Relaxed crystal structures

Pb4Zr3TiO12 (Pm), relaxed in r2SCANh:
{"group": "Pm", "cell": {"a": 4.203, "b": 11.565, "c": 5.806, "beta": 90.95}, "sites": [["Pb", "1a", 0, 0, 0], ["Pb", "1b", -0.0034, 0.5, -0.0059], ["Pb", "2c", 0.9923, 0.2619, 0.4873], ["Zr", "1a", 0.5543, 0, 0.4529], ["Zr", "2c", 0.5523, 0.2544, 0.9489], ["Ti", "1b", 0.5325, 0.5, 0.4501], ["O", "1a", 0.0769, 0, 0.4079], ["O", "1b", 0.1108, 0.5, 0.426], ["O", "2c", 0.0756, 0.2603, 0.9149], ["O", "2c", 0.6045, 0.1204, 0.1697], ["O", "2c", 0.6071, 0.3793, 0.6682], ["O", "2c", 0.6057, 0.1355, 0.6726], ["O", "2c", 0.6133, 0.3838, 0.192]]}

Zr3TiGe4O12 (Pm), relaxed in r2SCANh:
{"group": "Pm", "cell": {"a": 4.138, "b": 11.423, "c": 5.808, "beta": 91.56}, "sites": [["Ge", "1a", 0, 0, 0], ["Ge", "1b", 0.0184, 0.5, 0.0213], ["Ge", "2c", 1.0014, 0.2585, 0.4977], ["Zr", "1a", 0.6057, 0, 0.4028], ["Zr", "2c", 0.6048, 0.2555, 0.9012], ["Ti", "1b", 0.598, 0.5, 0.4004], ["O", "1a", 0.1283, 0, 0.3243], ["O", "1b", 0.1687, 0.5, 0.346], ["O", "2c", 0.1273, 0.2575, 0.8256], ["O", "2c", 0.6791, 0.1131, 0.098], ["O", "2c", 0.6811, 0.3724, 0.5959], ["O", "2c", 0.6794, 0.1436, 0.5992], ["O", "2c", 0.6947, 0.39, 0.1223]]}

Pb4Hf3TiO12 (Pm), relaxed in r2SCANh:
{"group": "Pm", "cell": {"a": 4.167, "b": 11.514, "c": 5.782, "beta": 90.87}, "sites": [["Pb", "1a", 0, 0, 0], ["Pb", "1b", -0.0065, 0.5, -0.0053], ["Pb", "2c", 0.9907, 0.2606, 0.4874], ["Hf", "1a", 0.5519, 0, 0.4544], ["Hf", "2c", 0.5502, 0.2538, 0.951], ["Ti", "1b", 0.5277, 0.5, 0.4535], ["O", "1a", 0.07, 0, 0.4141], ["O", "1b", 0.1015, 0.5, 0.4308], ["O", "2c", 0.0693, 0.2589, 0.9211], ["O", "2c", 0.5958, 0.1207, 0.1754], ["O", "2c", 0.5994, 0.3787, 0.674], ["O", "2c", 0.5966, 0.1344, 0.678], ["O", "2c", 0.605, 0.3829, 0.1951]]}

Zr3TiSn4O12 (Pm), relaxed in r2SCANh:
{"group": "Pm", "cell": {"a": 4.186, "b": 11.589, "c": 5.806, "beta": 90.41}, "sites": [["Sn", "1a", 0, 0, 0], ["Sn", "1b", 0.0095, 0.5, 0.0125], ["Sn", "2c", 0.9979, 0.2599, 0.4943], ["Zr", "1a", 0.57, 0, 0.4347], ["Zr", "2c", 0.5683, 0.2544, 0.9318], ["Ti", "1b", 0.5581, 0.5, 0.4325], ["O", "1a", 0.0958, 0, 0.3676], ["O", "1b", 0.1344, 0.5, 0.3882], ["O", "2c", 0.0939, 0.2579, 0.8693], ["O", "2c", 0.635, 0.1161, 0.1358], ["O", "2c", 0.636, 0.3756, 0.6334], ["O", "2c", 0.6359, 0.1402, 0.6371], ["O", "2c", 0.6475, 0.387, 0.1578]]}

Hf3TiSn4O12 (Pm), relaxed in r2SCANh:
{"group": "Pm", "cell": {"a": 4.157, "b": 11.532, "c": 5.787, "beta": 90.52}, "sites": [["Sn", "1a", 0, 0, 0], ["Sn", "1b", 0.0063, 0.5, 0.0125], ["Sn", "2c", 0.9975, 0.2588, 0.4946], ["Hf", "1a", 0.5705, 0, 0.4336], ["Hf", "2c", 0.5692, 0.2538, 0.9316], ["Ti", "1b", 0.5553, 0.5, 0.4346], ["O", "1a", 0.0923, 0, 0.3718], ["O", "1b", 0.1281, 0.5, 0.3912], ["O", "2c", 0.0909, 0.2569, 0.8735], ["O", "2c", 0.6298, 0.1164, 0.1395], ["O", "2c", 0.6314, 0.375, 0.6373], ["O", "2c", 0.6306, 0.1392, 0.6406], ["O", "2c", 0.6416, 0.3862, 0.1593]]}
